Relaxed structures: amorphous SiO2/HfO2 with an oxide layer of 50% Ba and 50% Ti

Each slab has the added oxide between SiO2 below and HfO2 above. Learned potentials melted, quenched and relaxed it. DFT then relaxed only its middle, for up to 12 steps.

A slab (Ba4Hf24O108Si24Ti4), relaxed in r2SCAN:
164
Lattice="10.5 0 0 0 10.5 0 0 0 29" pbc="T T F"
O 2.17 0.05 5.137
O 9.89 1.242 5.096
O 4.675 0.869 5.162
O 7.197 1.579 5.339
O 4.207 8.718 5.499
O 5.341 3.475 5.617
Si 0.76 0.581 5.79
Si 3.661 10.243 5.767
Si 5.706 1.906 5.882
O 4.379 6.017 5.876
O 2.787 3.875 5.979
Si 8.631 1.666 6.09
Si 4.265 4.461 6.331
Si 4.683 7.5 6.489
O 0.191 9.733 6.496
O 0.354 4.46 6.647
O 1.183 1.843 6.715
O 8.65 3.185 6.679
O 6.298 7.531 6.751
Si 1.56 3.396 6.926
O 8.454 5.859 7.054
O 8.646 0.603 7.332
Si 9.352 4.511 7.283
O 3.704 10.429 7.392
O 5.608 1.663 7.499
Si 7.62 7.162 7.638
O 8.622 8.437 7.635
Si 9.533 9.768 7.639
O 3.813 7.754 7.845
O 4.452 4.374 7.956
Si 4.726 0.668 8.422
O 2.054 3.38 8.472
O 9.582 4.357 8.879
O 10.372 9.748 9.042
O 5.925 10.22 8.965
Si 3.268 4.37 9.124
O 6.991 6.829 9.15
O 2.712 5.887 9.288
Si 3.293 7.404 9.304
O 3.899 1.168 9.725
O 2.078 8.393 9.653
Ba 7.343 3.784 10.033
O 8.236 0.881 10.119
Ba 0.199 1.992 10.061
O 4.621 7.667 10.162
Si 0.628 8.825 10.178
Si 6.936 10.494 10.253
Si 6.212 7.573 10.437
O 3.853 3.891 10.516
O 10.289 7.513 10.583
O 7.061 8.927 10.718
Si 4.358 0.712 11.276
O 5.989 0.918 11.255
O 0.809 9.873 11.405
O 8.303 5.96 11.551
O 9.388 3.313 11.732
O 3.843 9.841 11.802
O 6.064 6.803 11.868
Si 9.632 6.809 11.9
O 1.455 3.582 12.095
O 3.899 1.875 12.366
Ti 3.268 3.933 12.381
O 6.584 4.25 12.543
O 0.085 5.699 12.568
Si 10.49 4.053 12.662
Si 7.063 5.76 12.667
O 9.206 8.049 12.845
O 3.565 5.429 12.984
Si 0.785 10.121 13.02
O 9.732 0 13.356
O 1.673 0.902 13.357
Ba 7.67 2.011 13.37
O 7.15 9.855 13.457
Si 8.603 9.308 13.665
Si 3.198 1.308 13.801
Ba 4.672 8.428 13.784
O 1.292 8.845 13.864
O 7.421 6.364 14.115
O 10.156 3.53 14.161
O 3.062 2.817 14.456
O 4.012 0.302 14.669
O 10.399 6.909 15.167
Si 1.131 7.916 15.2
O 2.556 7.116 15.319
O 8.822 9.029 15.295
Hf 8.494 6.685 15.835
O 8.893 1.567 15.855
Hf 9.96 3.404 16.148
O 1.272 4.538 16.268
O 8.609 4.795 16.255
Hf 2.82 3.031 16.457
Ti 8.825 10.422 16.543
O 3.813 4.756 16.61
O 1.069 8.79 16.587
Ti 2.467 5.88 16.69
O 6.966 7.559 16.784
O 1.043 2.104 17.019
O 7.269 10.366 17.491
O 4.207 2.188 17.618
O 9.636 7.143 17.854
O 4.399 7.083 17.969
O 9.891 10.077 18.01
O 9.396 3.125 18.224
Hf 5.939 8.348 18.227
O 4.783 10.059 18.167
O 1.751 6.593 18.301
Ti 0.594 8.256 18.283
Hf 5.961 1.28 18.355
O 2.282 3.818 18.759
O 6.123 3.224 18.868
Hf 0.771 2.478 18.976
O 2.136 8.722 19.41
Hf 4.027 3.241 19.524
O 7.371 5.359 19.476
O 7.504 8.459 19.535
O 2.291 1.309 19.552
Hf 3.383 6.862 19.602
O 7.534 1.323 19.667
Hf 8.07 3.505 19.68
Hf 8.794 6.639 19.663
Hf 3.412 10.211 19.696
Hf 8.724 10.188 19.685
O 4.835 1.336 20.13
O 4.396 5.098 20.128
O 10.062 8.458 20.094
O 10.088 1.323 20.18
O 9.86 4.929 20.159
O 4.682 8.409 20.162
O 3.533 3.201 21.771
O 8.784 3.195 21.767
O 3.526 6.71 21.776
O 8.777 6.705 21.768
O 3.524 10.208 21.773
O 8.774 10.205 21.766
O 0.811 3.202 21.96
O 6.06 3.203 21.96
O 0.804 6.704 21.967
O 6.052 6.705 21.969
O 0.802 10.206 21.966
O 6.052 10.204 21.968
Hf 4.939 1.455 22.255
Hf 10.189 1.454 22.252
Hf 4.944 4.952 22.256
Hf 10.195 4.95 22.251
Hf 4.937 8.456 22.261
Hf 10.189 8.455 22.253
Hf 2.276 3.202 23.354
Hf 7.528 3.2 23.351
Hf 2.275 6.705 23.357
Hf 7.527 6.702 23.353
Hf 2.272 10.206 23.357
Hf 7.525 10.203 23.353
O 8.818 1.449 23.726
O 3.568 1.455 23.729
O 8.822 4.949 23.719
O 3.571 4.953 23.725
O 3.566 8.46 23.733
O 8.818 8.454 23.723
O 1.125 1.458 23.782
O 6.377 1.456 23.781
O 1.131 4.952 23.78
O 6.383 4.951 23.781
O 1.125 8.455 23.78
O 6.378 8.454 23.783

A slab (Ba4Hf24O108Si24Ti4), relaxed in r2SCAN:
164
Lattice="10.5 0 0 0 10.5 0 0 0 29" pbc="T T F"
O 2.688 8.373 5.174
O 5.634 8.903 5.213
O 8.114 7.74 5.271
O 8.917 5.226 5.506
O 0.233 7.231 5.495
O 9.83 2.774 5.718
O 2.514 5.866 5.843
O 7.098 3.295 5.922
Si 9.237 6.753 5.934
Si 4.132 8.754 5.875
O 1.936 1.716 5.994
Si 1.753 7.309 6.021
Si 7.04 8.724 6.018
O 4.581 2.198 6.183
Si 8.638 3.799 6.219
O 4.945 4.82 6.164
O 7.721 10.191 6.237
Si 0.407 1.832 6.545
O 3.812 10.216 6.483
O 10.269 0.332 6.59
Si 5.612 3.394 6.587
Si 3.354 1.25 6.695
Si 3.883 5.871 6.739
O 4.424 7.41 6.764
Si 8.854 0.055 7.349
O 6.888 8.104 7.539
O 9.16 6.843 7.557
O 1.863 7.658 7.641
O 8.757 3.938 7.846
O 0.353 2.418 8.084
O 8.46 1.379 8.199
O 5.71 3.415 8.192
O 3.043 1.366 8.263
O 3.432 5.638 8.294
Si 8.254 7.881 8.411
O 9.001 9.326 8.394
Si 9.342 2.672 8.677
Si 2.546 6.866 8.919
O 3.556 7.961 9.501
Si 5.382 3.261 9.784
Si 2.865 1.706 9.851
O 8.228 7.481 9.95
O 4.455 2.003 10.194
O 9.282 2.719 10.268
O 1.965 2.884 10.308
O 1.684 6.53 10.309
O 4.869 4.653 10.451
O 8.151 4.913 10.473
O 6.689 2.798 10.604
Ba 5.11 9.331 10.606
O 2.592 0.288 10.661
Si 8.057 3.406 11.138
Si 7.901 6.374 11.078
O 6.345 6.686 11.328
Ba 0.477 4.415 11.397
O 7.348 0.195 11.451
O 0.06 10.444 11.629
Si 5.116 5.666 11.7
O 3.97 6.8 11.833
Si 2.37 7.109 11.761
Si 1.629 10.281 11.899
O 2.096 8.691 12.066
Ti 8.785 10.407 12.34
O 8.828 6.382 12.4
O 8.316 3.301 12.675
O 1.791 6.093 12.875
O 5.489 4.84 13.026
O 8.569 8.766 13.028
O 2.047 0.685 13.202
Ba 6.051 2.285 13.747
Si 8.472 7.332 13.72
O 0.804 3.849 13.808
O 8.503 0.74 13.982
O 6.945 6.969 14.136
O 3.248 2.986 14.155
Ti 2.243 4.704 14.249
Si 2.537 1.55 14.498
O 3.9 6.053 14.627
Ti 5.805 5.76 14.816
O 9.477 7.105 14.932
O 3.846 0.637 15.033
Ba 9.35 3.332 15.28
Si 8.202 0.023 15.445
O 7.098 9.334 15.475
O 6.751 4.45 15.57
O 1.761 8.126 15.625
O 1.473 1.615 15.71
O 1.87 5.302 15.908
Ti 3.16 7.053 15.981
O 9.601 9.924 16.013
O 7.531 1.372 16.1
O 4.338 8.656 16.067
Si 3.985 10.216 16.35
Hf 10.449 8.107 16.38
O 5.516 6.485 16.633
Hf 6.408 8.459 17.152
O 5.243 0.126 17.293
O 10.445 6.368 17.473
O 2.792 10.437 17.463
O 0.283 3.368 17.613
O 5.548 3.221 17.717
O 8.075 3.349 17.74
O 7.748 6.932 17.692
Hf 1.56 1.696 17.776
O 2.791 3.318 17.804
Hf 6.711 4.987 17.762
O 2.853 6.659 17.761
Hf 6.77 1.575 18.026
Hf 1.446 5.035 18.044
O 7.566 10.071 18.037
O 10.232 8.66 18.404
O 5.229 8.479 18.848
O 10.431 1.242 18.877
Hf 4.19 3.31 19.234
Hf 9.42 3.278 19.215
O 5.263 5.228 19.17
Hf 9.238 6.757 19.166
Hf 9.134 10.112 19.246
Hf 4.035 6.891 19.346
Hf 4.027 10.283 19.271
O 5.253 1.444 19.497
O 2.7 1.456 19.624
O 0.032 5.015 19.552
O 7.982 5.054 19.585
O 8.033 1.585 19.691
O 2.772 5.035 19.736
O 2.878 8.586 19.803
O 8.177 8.405 19.879
O 3.947 3.27 21.376
O 9.198 3.262 21.379
O 3.953 6.762 21.377
O 9.201 6.764 21.376
O 3.951 10.26 21.379
O 9.201 10.261 21.378
O 1.422 3.263 21.574
O 6.672 3.263 21.573
O 1.428 6.765 21.568
O 6.677 6.764 21.576
O 1.425 10.264 21.574
O 6.675 10.262 21.57
Hf 2.538 1.514 21.863
Hf 7.789 1.513 21.862
Hf 2.54 5.014 21.86
Hf 7.789 5.013 21.862
Hf 2.544 8.514 21.862
Hf 7.793 8.513 21.863
Hf 5.201 3.263 22.96
Hf 10.452 3.262 22.962
Hf 5.206 6.763 22.962
Hf 10.459 6.763 22.958
Hf 5.209 10.261 22.96
Hf 10.456 10.261 22.962
O 3.912 1.519 23.331
O 9.161 1.514 23.335
O 3.909 5.016 23.337
O 9.162 5.016 23.333
O 3.917 8.512 23.336
O 9.167 8.514 23.336
O 1.101 1.512 23.389
O 6.352 1.511 23.385
O 1.102 5.014 23.384
O 6.351 5.012 23.387
O 1.108 8.512 23.385
O 6.358 8.514 23.388

A slab (Ba4Hf24O108Si24Ti4), relaxed in r2SCAN:
164
Lattice="10.5 0 0 0 10.5 0 0 0 30" pbc="T T F"
O 8.064 9.692 5.482
O 6.904 7.275 5.723
O 8.141 2.042 5.923
O 1.685 6.778 5.993
O 9.667 7.594 5.998
O 1.143 9.414 5.987
O 4.306 6.373 6.12
Si 8.178 8.204 6.187
O 1.596 1.596 6.301
O 2.412 4.269 6.361
Si 8.206 0.493 6.477
Si 0.683 7.931 6.521
Si 2.838 5.842 6.647
O 10.346 3.455 6.676
Si 5.647 7.048 6.776
Si 0.858 0.258 6.869
Si 1.409 3.101 6.934
O 9.749 0.4 6.991
Si 8.802 3.103 7
O 8.108 4.556 7.175
O 5.395 8.51 7.505
O 6.993 0.261 7.572
O 7.948 8.412 7.808
O 6.148 6.028 7.924
O 2.857 6.079 8.241
O 0.767 7.976 8.151
Si 6.639 9.309 8.24
O 8.52 2.298 8.397
O 1.36 10.481 8.392
O 1.627 2.932 8.521
Si 7.375 5.182 8.492
Si 0.899 9.18 9.242
O 6.852 3.969 9.426
O 8.373 5.986 9.484
Si 7.722 2.662 9.757
Si 2.985 5.786 9.809
O 6.292 9.425 9.8
O 6.749 1.439 9.935
O 9.936 9.53 9.915
Si 2.417 2.953 9.957
O 3.461 4.228 9.998
O 1.481 5.814 10.381
O 3.198 1.625 10.483
O 1.672 8.544 10.468
O 3.727 6.953 10.694
Si 6.609 0.145 10.845
O 1.164 3.283 10.982
O 8.542 2.97 11.133
Si 8.559 6.119 11.09
Si 9.217 9.202 11.337
O 3.705 9.622 11.29
O 8.617 7.689 11.397
Si 2.946 8.232 11.385
Si 0.924 4.836 11.525
O 9.911 5.403 11.634
O 7.969 10.224 11.591
Si 3.856 0.685 11.697
O 5.466 0.62 11.853
O 7.514 5.266 12.02
Si 7.903 3.717 12.487
O 10.227 9.455 12.561
O 1.478 4.823 12.998
O 2.536 7.971 12.952
O 3.198 1.123 13.084
O 6.657 2.891 13.063
Ba 0.816 2.204 13.52
O 8.939 3.557 13.762
O 8.581 8.098 14.377
Si 2.536 8.658 14.441
Ti 9.639 9.442 14.353
O 8.858 0.591 14.51
Ba 10.392 5.963 14.459
O 5.857 0.883 14.654
O 1.135 9.469 14.745
Hf 7.432 2.099 14.796
O 3.767 9.629 14.751
O 3.81 3.022 14.869
Ti 4.083 1.022 14.957
Ti 4.957 4.227 15.604
O 2.458 7.433 15.557
O 4.678 6.069 15.67
O 2.04 1.354 15.764
O 6.653 3.731 15.755
O 1.143 4.047 15.767
Ba 6.723 9.167 15.997
Ti 2.354 3.077 16.542
Si 3.687 6.991 16.584
O 9.826 9.126 16.564
Hf 0.844 10.444 16.663
O 4.385 1.165 16.822
O 7.515 1.261 16.886
O 4.473 8.345 17.023
O 10.126 1.429 17.052
O 4.021 3.983 17.174
Si 8.766 1.218 17.907
Ba 9.885 4.556 17.955
O 3.275 6.368 18.041
O 1.593 3.109 18.221
O 8.408 6.995 18.197
O 1.212 9.664 18.391
O 0.616 6.759 18.507
Hf 5.112 1.33 18.633
O 6.13 3.217 18.631
Hf 9.855 8.296 18.645
O 6.167 9.879 18.59
O 5.755 6.533 18.832
O 8.842 10.338 18.821
O 8.751 2.383 19.036
Hf 4.697 4.748 19
Hf 4.72 8.394 19.035
O 3.82 10.366 19.389
O 3.885 2.591 19.621
O 8.468 4.892 20.045
Hf 1.862 6.506 20.047
Hf 7.436 6.573 20.02
Hf 2.052 3.123 20.179
Hf 7.353 3.243 20.209
O 3.19 8.077 20.242
Hf 2.053 9.93 20.21
Hf 7.376 9.897 20.221
O 3.213 4.96 20.252
O 8.602 8.275 20.337
O 6.421 1.266 20.532
O 1.185 1.271 20.609
O 0.775 4.755 20.601
O 0.716 8.333 20.609
O 5.994 4.788 20.687
O 6.056 8.348 20.661
O 2.006 3.047 22.3
O 7.261 3.044 22.308
O 2.01 6.543 22.3
O 7.261 6.537 22.305
O 2.006 10.041 22.299
O 7.255 10.047 22.307
O 4.731 3.043 22.493
O 9.982 3.047 22.504
O 4.734 6.543 22.501
O 9.982 6.547 22.497
O 4.73 10.046 22.502
O 9.976 10.044 22.491
Hf 0.592 1.294 22.78
Hf 5.846 1.296 22.791
Hf 0.597 4.798 22.785
Hf 5.848 4.793 22.788
Hf 0.596 8.297 22.782
Hf 5.844 8.295 22.788
Hf 3.258 3.043 23.884
Hf 8.51 3.045 23.895
Hf 3.258 6.543 23.887
Hf 8.511 6.544 23.89
Hf 3.255 10.043 23.886
Hf 8.509 10.043 23.888
O 1.959 1.294 24.252
O 4.4 1.298 24.312
O 7.212 1.298 24.267
O 9.654 1.289 24.308
O 1.96 4.799 24.262
O 4.402 4.789 24.307
O 7.213 4.793 24.266
O 9.656 4.799 24.313
O 1.963 8.296 24.257
O 4.404 8.293 24.312
O 7.215 8.293 24.258
O 9.657 8.296 24.309

A slab (Ba4Hf24O108Si24Ti4), relaxed in r2SCAN:
164
Lattice="10.5 0 0 0 10.5 0 0 0 29" pbc="T T F"
O 3.106 8.949 5.024
O 0.48 10.253 5.053
O 5.95 8.423 5.175
O 4.925 0.256 5.505
O 8.492 9.428 5.612
Si 4.584 9.181 5.702
Si 1.683 9.349 5.747
O 8.967 1.576 5.753
Si 9.61 0.079 5.931
O 7.892 6.78 5.85
Si 7.364 8.308 6.019
O 0.907 7.991 6.14
O 6.48 2.259 6.268
O 8.209 4.13 6.444
O 10.202 5.732 6.563
Si 5.309 1.259 6.709
Si 8.014 2.541 6.675
Si 8.597 5.654 6.794
O 3.987 2.076 7.077
O 2.145 10.183 7.059
Si 0.682 6.831 7.219
O 4.511 8.769 7.296
O 10.131 0.107 7.489
O 2.105 6.207 7.59
O 7.072 8.589 7.603
O 5.833 0.377 7.971
O 1.533 2.036 8.037
Si 1.116 0.447 8.052
O 8.243 2.182 8.247
Si 5.747 9.278 8.241
Si 3.064 2.583 8.275
O 3.358 4.165 8.343
O 8.265 6.064 8.344
O 0.012 7.313 8.623
Si 2.675 5.5 8.91
Si 9.112 7.025 9.37
O 1.144 10.277 9.496
O 5.556 8.482 9.627
O 3.779 6.459 9.665
O 3.414 1.954 9.762
Si 8 2.275 9.835
O 8.58 8.476 9.9
O 1.534 5.095 9.992
O 8.01 0.707 10.35
O 6.678 3.109 10.311
O 6.222 5.778 10.318
Si 5.157 7.026 10.332
O 9.255 3.197 10.375
O 9.385 6.043 10.612
Si 8.486 9.745 10.927
Si 1.052 10.07 11.085
Si 2.997 1.957 11.339
Si 6.404 4.433 11.303
Si 9.28 4.578 11.254
O 1.762 8.672 11.469
Si 1.632 4.766 11.587
O 9.974 10.034 11.569
O 1.819 0.873 11.694
O 2.506 3.434 11.773
O 5.155 7.572 11.859
O 7.901 4.557 12.108
O 7.423 9.269 12.071
O 4.283 1.542 12.218
O 0.124 4.417 12.166
O 5.33 4.376 12.431
O 2.205 6.062 12.35
Si 1.677 7.608 12.73
Si 6.111 8.514 12.782
O 5.124 9.789 13.213
O 0.241 7.523 13.347
Si 5.171 0.948 13.403
O 6.543 1.659 13.761
O 2.826 8.051 13.802
O 6.62 7.717 14.043
Ba 9.53 3.009 14.452
O 1.569 2.585 14.624
Ba 6.122 5.175 14.708
Ba 8.981 8.619 14.658
Ti 3.53 9.445 14.812
O 4.455 0.897 14.91
O 8.642 5.631 15.075
O 2.162 10.45 15.289
Ba 2.372 5.832 15.587
Ti 2.668 1.83 15.657
Ti 6.427 1.467 15.794
O 7.511 0.185 15.879
O 7.41 3.026 16.049
O 3.9 3.29 16.045
O 4.04 8.487 16.168
O 0.316 4.382 16.286
O 0.225 7.329 16.351
Ti 9.611 5.804 16.492
O 2.108 1.939 17.526
O 5.772 1.835 17.671
O 8.633 6.928 17.749
O 9.319 2.008 17.868
O 2.369 7.147 17.911
O 5.755 4.426 17.972
O 9.136 4.527 18.018
O 5.755 7.184 17.952
O 9.267 9.505 17.992
O 2.224 9.664 18.013
Hf 4.042 3.26 18.089
O 2.315 4.454 18.052
Hf 0.608 8.411 18.11
O 5.757 9.685 18.06
Hf 7.504 3.148 18.165
Hf 0.471 3.279 18.191
Hf 4.032 8.412 18.267
Hf 7.39 8.423 18.412
Hf 2.218 0.573 19.445
Hf 9.296 0.563 19.396
Hf 5.718 0.6 19.457
O 3.946 1.741 19.465
Hf 2.266 5.846 19.505
Hf 5.705 5.824 19.5
O 0.364 6.963 19.471
O 0.564 1.747 19.623
O 7.476 1.717 19.594
Hf 9.081 5.876 19.561
O 3.997 6.995 19.784
O 0.447 4.467 19.894
O 4.014 4.473 19.914
O 7.466 4.464 19.918
O 7.426 7.069 19.935
O 0.489 9.718 19.911
O 3.979 9.739 19.93
O 7.513 9.755 19.952
O 2.225 0.374 21.595
O 5.726 0.374 21.598
O 9.226 0.375 21.598
O 2.227 5.626 21.604
O 5.726 5.622 21.601
O 9.23 5.626 21.601
O 2.23 3.099 21.793
O 5.728 3.095 21.795
O 9.229 3.099 21.798
O 2.229 8.347 21.796
O 5.729 8.345 21.792
O 9.228 8.347 21.794
Hf 0.479 4.214 22.085
Hf 3.979 4.213 22.083
Hf 7.479 4.211 22.083
Hf 0.478 9.462 22.079
Hf 3.98 9.46 22.078
Hf 7.48 9.462 22.081
Hf 2.229 1.624 23.18
Hf 5.728 1.623 23.184
Hf 9.229 1.624 23.184
Hf 2.228 6.876 23.188
Hf 5.728 6.875 23.185
Hf 9.228 6.875 23.185
O 3.978 0.328 23.549
O 0.478 0.329 23.551
O 7.479 0.328 23.555
O 0.481 2.769 23.608
O 3.978 2.77 23.608
O 7.477 2.769 23.61
O 0.477 5.58 23.559
O 3.98 5.579 23.557
O 7.479 5.579 23.554
O 0.478 8.023 23.608
O 3.98 8.021 23.609
O 7.477 8.02 23.609

A slab (Ba4Hf24O108Si24Ti4), relaxed in r2SCAN:
164
Lattice="10.5 0 0 0 10.5 0 0 0 29" pbc="T T F"
O 5.563 3.87 5.083
O 8.309 4.967 5.097
O 2.836 3.386 5.317
O 0.028 6.51 5.357
O 0.514 9.245 5.473
O 0.252 3.848 5.581
O 1.137 1.319 5.775
Si 7.028 4.199 5.785
Si 9.777 5.136 5.819
O 6.629 0.207 5.978
O 9.182 0.542 5.997
O 7.637 2.713 5.993
Si 4.324 3.213 5.959
O 4.456 1.588 6.088
Si 1.472 2.885 6.054
O 4.326 9.26 6.137
Si 0.607 7.782 6.187
Si 0.201 0.11 6.308
Si 5.103 0.162 6.529
Si 7.81 1.194 6.493
O 2.194 7.564 6.505
O 6.644 5.121 7.08
Si 3.623 8.075 7.076
O 4.559 6.758 7.289
O 4.365 4.037 7.382
O 9.522 5.233 7.406
O 10.154 7.907 7.51
O 1.792 2.909 7.645
Si 5.218 5.362 7.848
O 0.399 10.289 7.929
O 5.194 0.178 8.137
O 7.838 1.337 8.095
O 3.38 8.829 8.501
Si 10.381 8.952 8.742
Si 9.212 4.757 8.885
Si 1.547 3.444 9.186
O 8.047 3.687 9.194
Si 4.236 9.988 9.208
O 0.108 4.146 9.386
O 5.574 5.487 9.392
O 3.164 0.61 9.467
Si 7.73 2.132 9.489
O 8.731 6.117 9.61
O 9.068 9.472 9.578
O 2.658 4.481 9.811
O 0.742 8.249 9.911
O 6.321 1.971 10.284
O 1.549 2.256 10.291
O 8.898 1.495 10.412
O 6.991 8.013 10.424
O 4.959 9.536 10.566
Si 2.655 1.242 10.812
Si 8.041 6.824 10.853
Si 8.863 10.457 10.878
Si 5.496 5.386 10.998
Si 2.652 5.185 11.3
O 1.38 6.201 11.28
Si 0.509 7.516 11.329
O 4.079 6.125 11.397
Si 6.237 9.105 11.418
O 5.282 3.932 11.523
O 3.932 1.798 11.612
Si 5.477 2.36 11.649
O 6.953 5.878 11.624
O 7.424 10.182 11.564
O 1.991 0.259 11.744
O 9.393 7.31 11.701
O 10.003 10.225 11.993
O 1.202 8.414 12.494
Si 0.97 9.998 12.647
O 2.558 4.383 12.658
O 5.728 8.673 12.891
O 6.089 2.011 13.08
Ba 3.357 6.482 14.123
O 1.162 10.437 14.128
Ba 7.893 6.691 14.268
Ba 2.474 2.409 14.409
O 5.768 5.425 14.369
O 9.398 4.809 14.481
O 4.49 0.676 14.594
O 8.303 1.968 14.623
Ti 5.237 9.603 14.599
Hf 6.293 1.824 15.094
O 6.795 10.228 15.249
Ba 9.546 0.051 15.436
Ti 9.079 3.455 15.501
O 4.129 8.542 15.585
O 4.704 3.137 15.794
O 0.262 2.634 15.857
Ti 5.605 4.975 16.049
O 7.171 3.503 16.079
O 4.19 6.015 16.491
O 6.823 6.473 16.699
O 2.323 1.457 17.495
O 5.845 1.455 17.463
O 9.126 1.511 17.642
O 9.255 4.015 17.593
O 1.952 6.75 17.647
Hf 3.774 7.907 17.57
O 9.219 9.24 17.634
O 2.29 3.955 17.653
O 9.501 6.818 17.726
O 2.021 9.104 17.699
O 5.747 8.868 17.78
Hf 0.573 2.656 17.868
Hf 4.01 2.704 17.87
Hf 7.612 7.887 17.944
O 5.714 4.086 17.977
Hf 7.472 2.71 18.081
Ti 0.536 7.843 18.294
Hf 2.271 0.07 19.118
O 4.091 6.557 19.143
Hf 5.729 10.485 19.106
Hf 9.197 0.098 19.185
Hf 2.264 5.317 19.156
Hf 9.318 5.333 19.178
O 0.512 1.182 19.301
O 4.056 1.218 19.294
Hf 5.725 5.436 19.377
O 7.476 6.498 19.378
O 7.416 1.19 19.472
O 3.92 9.225 19.549
O 0.503 3.986 19.569
O 0.543 6.517 19.634
O 7.525 9.183 19.635
O 3.928 3.979 19.671
O 7.602 3.978 19.691
O 0.437 9.176 19.668
O 2.245 5.097 21.321
O 5.744 5.096 21.321
O 9.246 5.101 21.327
O 2.236 10.346 21.308
O 5.741 10.344 21.307
O 9.239 10.348 21.308
O 2.24 2.57 21.512
O 5.743 2.569 21.509
O 9.242 2.573 21.516
O 2.244 7.817 21.505
O 5.742 7.815 21.505
O 9.243 7.819 21.513
Hf 0.493 3.688 21.809
Hf 3.992 3.685 21.801
Hf 7.492 3.687 21.806
Hf 0.494 8.935 21.789
Hf 3.993 8.933 21.787
Hf 7.492 8.933 21.791
Hf 2.239 1.095 22.896
Hf 5.74 1.095 22.894
Hf 9.239 1.095 22.897
Hf 5.743 6.349 22.904
Hf 2.246 6.35 22.903
Hf 9.245 6.352 22.909
O 0.49 2.241 23.33
O 3.99 2.243 23.325
O 7.489 2.242 23.328
O 0.5 5.054 23.284
O 3.996 5.053 23.276
O 7.493 5.054 23.281
O 0.497 7.498 23.323
O 3.994 7.498 23.324
O 7.492 7.497 23.325
O 0.488 10.3 23.264
O 3.991 10.302 23.259
O 7.489 10.3 23.264

A slab (Ba4Hf24O108Si24Ti4), relaxed in r2SCAN:
164
Lattice="10.5 0 0 0 10.5 0 0 0 29" pbc="T T F"
O 8.124 0.929 5.041
O 9.106 3.44 5.242
O 7.974 6.078 5.185
O 0.269 1.223 5.313
O 7.489 8.835 5.258
O 5.513 0.102 5.354
Si 9.298 1.867 5.679
Si 7.098 10.354 5.703
O 2.879 0.58 5.853
O 4.642 2.486 5.946
Si 7.268 7.373 5.939
Si 8.251 4.642 5.964
O 5.643 7.14 5.978
O 1.047 9.253 6.118
Si 1.318 0.357 6.234
Si 4.408 0.924 6.238
O 6.774 4.021 6.164
O 4.247 4.987 6.201
O 2.831 7.26 6.297
Si 5.257 3.793 6.632
Si 4.265 6.544 6.621
Si 1.547 7.996 7.024
O 7.22 0.104 7.315
O 9.171 1.807 7.299
O 0.276 7.023 7.307
O 9.016 5.047 7.353
O 8.074 7.434 7.372
O 4.71 0.629 7.828
O 1.049 0.831 7.771
Si 9.333 6.546 7.927
O 5.75 8.758 8.131
O 5.366 3.629 8.245
O 4.401 6.579 8.243
O 2.059 8.61 8.432
Si 6.03 10.327 8.368
Si 10.263 1.562 8.452
O 2.837 3.448 8.805
O 0.236 2.92 9.181
Si 5.121 7.685 9.155
Si 4.322 3.844 9.49
O 9.345 6.578 9.539
O 9.665 0.55 9.572
O 6.461 0.205 9.838
Si 1.661 3.181 9.882
Si 2.487 8.513 9.974
O 4.091 8.494 10.091
O 6.202 7.075 10.167
O 3.901 5.238 10.273
O 1.966 7.087 10.522
O 2.026 9.862 10.688
O 4.88 2.992 10.753
O 1.467 4.484 10.82
O 2.046 1.988 10.903
O 9.988 8.724 10.87
Si 9.666 10.298 10.998
O 7.573 3.113 11.138
Si 2.547 5.686 11.081
Si 9.48 7.161 11.064
Si 6.676 0.026 11.408
Si 1.815 0.588 11.695
Si 6.48 7.54 11.696
Si 6.18 2.782 11.762
O 8.257 10.498 11.764
O 8.052 7.332 11.856
O 0.202 0.542 12.021
O 6.138 9.118 11.974
O 10.305 6.26 12.063
O 5.946 1.187 12.207
Ba 9.568 3.622 12.537
O 2.877 5.739 12.655
O 5.596 6.823 12.817
O 2.67 0.619 13.029
O 2.909 8.404 13.109
O 5.909 3.5 13.227
Ti 3.98 6.903 13.67
Ba 3.417 3.132 13.991
O 8.034 2.207 14.243
Ba 0.494 7.099 14.349
O 0.957 4.241 14.405
Ti 2.968 9.727 14.42
Si 6.844 3.199 14.621
Ba 7.574 9.801 14.726
O 4.28 5.574 14.899
O 4.292 0.263 15.129
O 7.304 4.678 15.116
O 1.341 10.088 15.221
O 8.624 7.445 15.288
O 3.675 8.064 15.348
O 5.803 2.526 15.695
Ti 1.015 4.364 16.143
O 1.972 5.911 16.402
Hf 7.841 6.084 16.394
Ti 0.281 0.475 16.496
O 2.462 3.056 16.543
O 9.762 5.016 16.578
Hf 3.943 6.506 16.639
O 10.238 2.249 16.673
O 9.407 9.842 16.653
Hf 5.124 0.97 16.787
O 6.022 7.075 16.89
O 6.539 10.151 17.098
O 4.126 10.069 17.982
Hf 9.462 3.509 18.122
O 7.737 4.629 18.144
O 4.21 4.967 18.08
O 0.888 10.361 18.076
O 4.552 2.086 18.436
Hf 2.974 3.405 18.402
O 0.909 4.192 18.395
O 8.36 7.351 18.415
Hf 5.649 8.709 18.379
Hf 9.799 8.757 18.428
O 3.929 7.512 18.514
O 0.644 7.395 18.866
O 9.761 2.117 19.465
O 2.324 1.998 19.72
Hf 7.597 5.856 19.738
Hf 3.975 0.527 19.764
Hf 0.794 5.713 19.755
Hf 4.456 6.031 19.81
O 6.109 7.24 19.807
Hf 0.674 0.815 19.872
O 9.475 4.932 20.131
O 9.704 9.731 20.113
O 5.653 9.875 20.098
O 2.623 4.921 20.188
O 5.963 4.735 20.264
O 2.399 9.963 20.314
O 0.72 0.637 21.892
O 4.22 0.644 21.888
O 7.72 0.645 21.89
O 0.724 5.887 21.896
O 4.221 5.896 21.893
O 7.72 5.897 21.896
O 0.722 3.362 22.086
O 4.221 3.37 22.089
O 7.724 3.371 22.084
O 0.721 8.611 22.077
O 4.222 8.618 22.091
O 7.72 8.618 22.089
Hf 2.471 4.483 22.378
Hf 5.972 4.487 22.374
Hf 9.474 4.485 22.377
Hf 2.47 9.732 22.37
Hf 5.97 9.735 22.376
Hf 9.472 9.734 22.371
Hf 0.72 1.894 23.477
Hf 4.22 1.897 23.474
Hf 7.721 1.901 23.473
Hf 0.721 7.149 23.475
Hf 4.22 7.147 23.48
Hf 7.72 7.15 23.48
O 2.469 0.602 23.842
O 5.968 0.607 23.845
O 9.47 0.604 23.844
O 2.474 5.854 23.85
O 5.969 5.856 23.848
O 9.471 5.856 23.849
O 2.469 3.044 23.906
O 5.973 3.047 23.898
O 9.471 3.046 23.903
O 2.466 8.296 23.901
O 5.971 8.298 23.908
O 9.474 8.299 23.9
